Relaxed structures: C2/m HgCdO2(010) on P42/mnm TiO2(110)

2 cells of HgCdO2(010) on 4 of TiO2(110), with [100] along [001]; the film is strained by +3.8% and −1.9% in the plane and −1.2% along its normal. The learned potential PET-MAD placed the film on the substrate, for up to three pairs of terminations. DFT then relaxed up to 6 Å on each side of the interface, with the rest of the substrate held and the rest of the film rigid, and the same atoms of each slab alone.

The interface (26 Cd, 26 Hg, 148 O and 48 Ti atoms), relaxed in r2SCAN+rVV10:
248
Lattice="-5.9148 0 0 -2.9574 -12.9754 0 0 0 56" pbc="T T F"
O -5.905 -6.491 7.548
O -2.947 -6.491 7.548
O -5.905 -0.003 7.548
O -2.947 -0.003 7.548
Ti -7.375 -12.972 8.61
Ti -4.418 -12.972 8.61
Ti -7.375 -6.484 8.61
Ti -4.418 -6.484 8.61
O -7.389 -10.949 8.676
O -4.431 -10.949 8.676
O -7.388 -8.515 8.682
O -4.43 -8.515 8.682
O -4.431 -4.462 8.676
O -1.474 -4.462 8.676
O -4.43 -2.027 8.682
O -1.473 -2.027 8.682
Ti -5.911 -9.731 9.004
Ti -2.954 -9.731 9.004
Ti -5.911 -3.243 9.004
Ti -2.954 -3.243 9.004
O -5.915 -12.972 10.086
O -2.957 -12.972 10.086
O -5.915 -6.485 10.086
O -2.957 -6.485 10.086
O -5.915 -9.733 10.8
O -2.957 -9.733 10.8
O -5.915 -3.245 10.8
O -2.957 -3.245 10.8
Ti -5.903 -6.488 11.938
Ti -2.946 -6.488 11.938
Ti -5.903 -0.001 11.938
Ti -2.946 -0.001 11.938
O -7.394 -11.677 12.047
O -4.436 -11.677 12.047
O -7.394 -7.788 12.047
O -4.437 -7.788 12.047
O -4.436 -5.19 12.047
O -1.479 -5.19 12.047
O -4.437 -1.301 12.047
O -1.48 -1.301 12.047
Ti -7.394 -9.732 12.159
Ti -4.437 -9.732 12.159
Ti -4.437 -3.245 12.159
Ti -1.479 -3.245 12.159
O -5.915 -9.732 13.335
O -2.957 -9.732 13.335
O -5.915 -3.244 13.335
O -2.957 -3.244 13.335
O -5.915 -6.488 14.039
O -2.957 -6.488 14.039
O -2.957 0 14.039
O 0 0 14.039
O -7.393 -11.001 15.309
O -4.436 -11.001 15.309
Ti -5.915 -9.732 15.309
Ti -2.957 -9.732 15.309
O -7.394 -8.462 15.309
O -4.436 -8.462 15.309
Ti -4.436 -6.488 15.309
Ti -1.479 -6.488 15.309
O -4.436 -4.514 15.309
O -1.479 -4.514 15.309
Ti -5.915 -3.244 15.309
Ti -2.957 -3.244 15.309
O -4.436 -1.974 15.309
O -1.479 -1.974 15.309
Ti -4.436 0 15.309
Ti -1.479 0 15.309
O -5.915 -6.488 16.578
O -2.957 -6.488 16.578
O -2.957 0 16.578
O 0 0 16.578
O -5.915 -9.732 17.283
O -2.957 -9.732 17.283
O -5.915 -3.244 17.283
O -2.957 -3.244 17.283
O -7.393 -11.705 18.552
O -4.436 -11.705 18.552
Ti -7.394 -9.732 18.552
Ti -4.436 -9.732 18.552
O -7.394 -7.758 18.552
O -4.436 -7.758 18.552
Ti -5.915 -6.488 18.552
Ti -2.957 -6.488 18.552
O -4.436 -5.218 18.552
O -1.479 -5.218 18.552
Ti -4.436 -3.244 18.552
Ti -1.479 -3.244 18.552
O -4.436 -1.27 18.552
O -1.479 -1.27 18.552
Ti -2.957 0 18.552
Ti 0 0 18.552
O -5.915 -9.732 19.822
O -2.957 -9.732 19.822
O -5.915 -3.244 19.822
O -2.957 -3.244 19.822
O -5.915 -6.488 20.526
O -2.957 -6.488 20.526
O -2.957 0 20.526
O 0 0 20.526
Ti -7.423 -12.965 21.687
Ti -4.459 -6.488 21.684
O -7.397 -11.011 21.819
O -4.435 -11.011 21.82
Ti -2.987 -9.744 21.83
O -7.398 -8.457 21.799
O -4.434 -8.455 21.777
O -4.445 -4.523 21.809
O -1.473 -4.523 21.823
Ti -5.964 -3.237 21.84
Ti -3.012 -3.235 21.829
O -4.434 -1.962 21.786
O -1.488 -1.967 21.798
Ti -4.562 -12.968 21.852
Ti -5.945 -9.7 21.862
Ti -1.598 -6.484 21.854
O -5.9 -6.546 23.047
O -0.008 -0.018 23.047
O -2.951 -6.487 23.091
O -2.958 -0.006 23.101
O -5.887 -9.665 23.782
O -2.973 -9.691 23.779
O -5.904 -3.178 23.773
O -2.979 -3.221 23.777
Ti -8.857 -12.962 24.815
Ti -5.874 -6.53 24.816
Ti -1.536 -3.14 25.021
O -7.443 -11.703 25.079
Ti -4.393 -9.672 25.103
O -4.475 -5.229 25.122
O -1.385 -5.206 25.051
O -4.403 -11.718 25.218
Ti -7.396 -9.689 25.181
O -7.354 -7.693 25.215
Ti -4.49 -3.266 25.205
O -4.51 -1.234 25.221
O -1.464 -1.217 25.18
Ti -5.915 -12.893 25.287
O -4.423 -7.694 25.293
Ti -2.877 -6.321 25.299
O -5.912 -9.771 26.326
O -2.94 -9.716 26.305
O -5.973 -3.329 26.316
O -2.94 -3.26 26.32
O -6.093 -12.884 27.141
O -2.707 -6.1 27.144
Hg -3.385 -7.782 28.029
Cd -1.29 -4.266 27.977
Hg -4.397 -1.3 27.981
Cd -5.581 -10.886 28.182
O -4.176 -9.297 29.002
O -5.568 -2.55 28.975
O -6.236 -5.752 29.473
Hg -6.479 -7.788 29.564
O -4.65 -12.271 29.731
O -6.852 -9.796 29.729
O -2.379 -3.339 29.689
Hg -1.894 -1.331 29.683
Cd -4.418 -4.336 29.847
Cd -2.878 -10.843 29.973
O -3.389 -5.87 31.234
O -7.764 -12.392 31.302
Hg -3.652 -7.863 31.433
Cd -1.378 -4.707 31.392
Hg -5.1 -1.418 31.428
Cd -5.784 -11.179 31.451
O -5.381 -3.407 31.68
O -3.896 -9.832 31.75
O -4.866 -12.53 33.125
Cd -2.862 -11.293 33.125
O -6.774 -10.056 33.124
Hg -6.56 -8.049 33.125
O -6.345 -6.043 33.125
Cd -4.34 -4.805 33.125
O -2.338 -3.568 33.124
Hg -2.124 -1.561 33.125
O -7.824 -12.53 34.835
Cd -5.819 -11.293 34.835
O -3.817 -10.056 34.834
Hg -3.602 -8.049 34.835
O -3.388 -6.043 34.835
Cd -1.383 -4.805 34.835
O -5.295 -3.568 34.834
Hg -5.081 -1.561 34.835
O -4.866 -12.53 36.545
Cd -2.862 -11.293 36.545
O -6.774 -10.056 36.544
Hg -6.56 -8.049 36.545
O -6.345 -6.043 36.545
Cd -4.34 -4.805 36.545
O -2.338 -3.568 36.544
Hg -2.124 -1.561 36.545
O -7.824 -12.53 38.255
Cd -5.819 -11.293 38.255
O -3.817 -10.056 38.254
Hg -3.602 -8.049 38.255
O -3.388 -6.043 38.255
Cd -1.383 -4.805 38.255
O -5.295 -3.568 38.254
Hg -5.081 -1.561 38.255
O -4.866 -12.53 39.965
Cd -2.862 -11.293 39.965
O -6.774 -10.056 39.964
Hg -6.56 -8.049 39.965
O -6.345 -6.043 39.965
Cd -4.34 -4.805 39.965
O -2.338 -3.568 39.964
Hg -2.124 -1.561 39.965
O -7.824 -12.53 41.675
Cd -5.819 -11.293 41.675
O -3.817 -10.056 41.674
Hg -3.602 -8.049 41.675
O -3.388 -6.043 41.675
Cd -1.383 -4.805 41.675
O -5.295 -3.568 41.674
Hg -5.081 -1.561 41.675
O -4.866 -12.53 43.385
Cd -2.862 -11.293 43.386
O -6.774 -10.056 43.384
Hg -6.56 -8.049 43.385
O -6.345 -6.043 43.385
Cd -4.34 -4.805 43.386
O -2.338 -3.568 43.384
Hg -2.124 -1.561 43.385
O -7.799 -12.551 45.079
Cd -5.819 -11.291 45.057
O -3.838 -10.034 45.076
Hg -3.601 -8.048 45.065
O -3.363 -6.063 45.079
Cd -1.383 -4.803 45.057
O -5.317 -3.546 45.076
Hg -5.08 -1.561 45.065
O -4.765 -12.565 46.74
O -6.87 -10.013 46.739
O -6.244 -6.078 46.74
O -2.434 -3.525 46.739
Hg -6.558 -8.045 46.756
Hg -2.122 -1.557 46.756
Cd -2.86 -11.289 46.867
Cd -4.339 -4.801 46.867
Cd -5.816 -11.288 48.258
Cd -1.38 -4.801 48.258
O -7.581 -12.58 48.4
O -4.055 -9.995 48.393
Hg -3.597 -8.044 48.413
O -3.145 -6.093 48.4
O -5.533 -3.507 48.393
Hg -5.076 -1.556 48.413

The strained slab of C2/m HgCdO2(010) alone (26 Cd, 26 Hg and 52 O atoms), relaxed in r2SCAN+rVV10:
104
Lattice="-5.9148 0 0 -2.9574 -12.9754 0 0 0 33.6" pbc="T T F"
O -7.587 -12.573 6.673
O -4.062 -9.991 6.675
Hg -3.606 -8.038 6.673
O -3.151 -6.085 6.673
O -5.541 -3.503 6.675
Hg -5.085 -1.551 6.672
Cd -5.825 -11.282 6.8
Cd -1.389 -4.795 6.8
Cd -2.868 -11.283 8.215
Cd -4.346 -4.795 8.214
O -4.772 -12.556 8.317
O -6.878 -10.01 8.318
Hg -6.564 -8.039 8.305
O -6.251 -6.068 8.317
O -2.442 -3.522 8.318
Hg -2.128 -1.552 8.305
O -7.806 -12.536 9.979
Cd -5.825 -11.284 10.007
O -3.846 -10.033 9.98
Hg -3.608 -8.04 9.99
O -3.37 -6.048 9.979
Cd -1.389 -4.796 10.007
O -5.324 -3.545 9.98
Hg -5.086 -1.553 9.99
O -4.873 -12.522 11.67
Cd -2.868 -11.284 11.671
O -6.781 -10.048 11.669
Hg -6.566 -8.041 11.671
O -6.352 -6.034 11.67
Cd -4.347 -4.797 11.671
O -2.344 -3.56 11.669
Hg -2.13 -1.553 11.671
O -7.83 -12.522 13.38
Cd -5.826 -11.284 13.381
O -3.823 -10.048 13.379
Hg -3.609 -8.041 13.38
O -3.394 -6.034 13.38
Cd -1.39 -4.797 13.381
O -5.302 -3.56 13.379
Hg -5.088 -1.553 13.38
O -4.873 -12.522 15.09
Cd -2.868 -11.284 15.091
O -6.781 -10.048 15.089
Hg -6.566 -8.041 15.091
O -6.352 -6.034 15.09
Cd -4.347 -4.797 15.091
O -2.344 -3.56 15.089
Hg -2.13 -1.553 15.091
O -7.83 -12.522 16.8
Cd -5.826 -11.284 16.801
O -3.823 -10.048 16.799
Hg -3.609 -8.041 16.8
O -3.394 -6.034 16.8
Cd -1.39 -4.797 16.801
O -5.302 -3.56 16.799
Hg -5.088 -1.553 16.8
O -4.873 -12.522 18.51
Cd -2.868 -11.284 18.511
O -6.781 -10.048 18.509
Hg -6.566 -8.041 18.511
O -6.352 -6.034 18.51
Cd -4.347 -4.797 18.511
O -2.344 -3.56 18.509
Hg -2.13 -1.553 18.511
O -7.83 -12.522 20.22
Cd -5.826 -11.284 20.221
O -3.823 -10.048 20.219
Hg -3.609 -8.041 20.221
O -3.394 -6.034 20.22
Cd -1.39 -4.797 20.221
O -5.302 -3.56 20.219
Hg -5.088 -1.553 20.221
O -4.873 -12.522 21.93
Cd -2.868 -11.284 21.931
O -6.781 -10.048 21.929
Hg -6.566 -8.041 21.931
O -6.352 -6.034 21.93
Cd -4.347 -4.797 21.931
O -2.344 -3.56 21.929
Hg -2.13 -1.553 21.931
O -7.806 -12.543 23.624
Cd -5.826 -11.282 23.603
O -3.845 -10.025 23.621
Hg -3.608 -8.04 23.61
O -3.37 -6.055 23.624
Cd -1.39 -4.795 23.603
O -5.323 -3.538 23.621
Hg -5.087 -1.552 23.61
O -4.772 -12.557 25.285
O -6.877 -10.005 25.284
Hg -6.564 -8.037 25.301
O -6.25 -6.069 25.285
O -2.441 -3.517 25.284
Hg -2.128 -1.549 25.301
Cd -2.867 -11.281 25.412
Cd -4.345 -4.793 25.412
Cd -5.823 -11.28 26.804
Cd -1.387 -4.793 26.804
O -7.588 -12.572 26.945
O -4.061 -9.987 26.938
O -3.152 -6.084 26.945
O -5.54 -3.499 26.938
Hg -3.604 -8.036 26.958
Hg -5.083 -1.548 26.958
